Relaxed structures from a DFT study of a free-standing 0.73 nm thick (111) film of Mo (Im-3m); 8 atomic layers, with 5.8 N atoms/nm² adsorbed in an ordered layer on the top face

They can include metastable forms, forms that only their symmetry keeps from distorting, and reference structures, such as a clean host or a free molecule. Many lattices were held, and may come from another functional.

A film (8 Mo and 1 N atoms), relaxed in PBEsol:
9
Lattice="4.4605 0 0 2.2303 3.8629 0 0 0 21.4" pbc="T T F"
Mo 2.242 1.296 7.821
Mo 0.011 0.009 8.554
Mo 4.472 2.584 9.219
Mo 2.241 1.298 10.284
Mo 0.01 0.011 11.092
Mo 4.469 2.587 12.066
Mo 2.239 1.299 12.909
Mo 0.016 0.007 13.763
N 2.278 3.847 15.413

A film (8 Mo and 1 N atoms), relaxed in PBEsol:
9
Lattice="4.4605 0 0 2.2303 3.8629 0 0 0 21.4" pbc="T T F"
Mo 2.189 1.476 7.858
Mo 4.418 0.156 8.595
Mo 4.418 2.75 9.354
Mo 2.185 1.429 10.292
Mo 4.413 0.168 11.232
Mo 4.41 2.664 12.21
Mo 2.179 1.499 12.922
Mo 4.407 0.001 13.789
N 4.413 3.759 14.011

A film (8 Mo and 1 N atoms), relaxed in PBEsol:
9
Lattice="4.4605 0 0 2.2303 3.8629 0 0 0 21.4" pbc="T T F"
Mo 2.242 1.295 7.772
Mo 0.039 0.023 8.509
Mo 4.484 2.589 9.267
Mo 2.283 1.318 10.206
Mo 0.03 0.017 11.145
Mo 4.559 2.632 12.124
Mo 2.222 1.283 12.836
Mo 0.174 0.1 13.703
N 3.61 2.084 13.925

A film (8 Mo and 1 N atoms), relaxed in r2SCAN:
9
Lattice="4.4605 0 0 2.2303 3.8629 0 0 0 21.4" pbc="T T F"
Mo 2.245 1.296 7.715
Mo 0.042 0.024 8.47
Mo 4.489 2.592 9.258
Mo 2.279 1.316 10.184
Mo 0.028 0.016 11.155
Mo 4.56 2.633 12.125
Mo 2.23 1.287 12.857
Mo 0.171 0.098 13.745
N 3.599 2.078 13.981
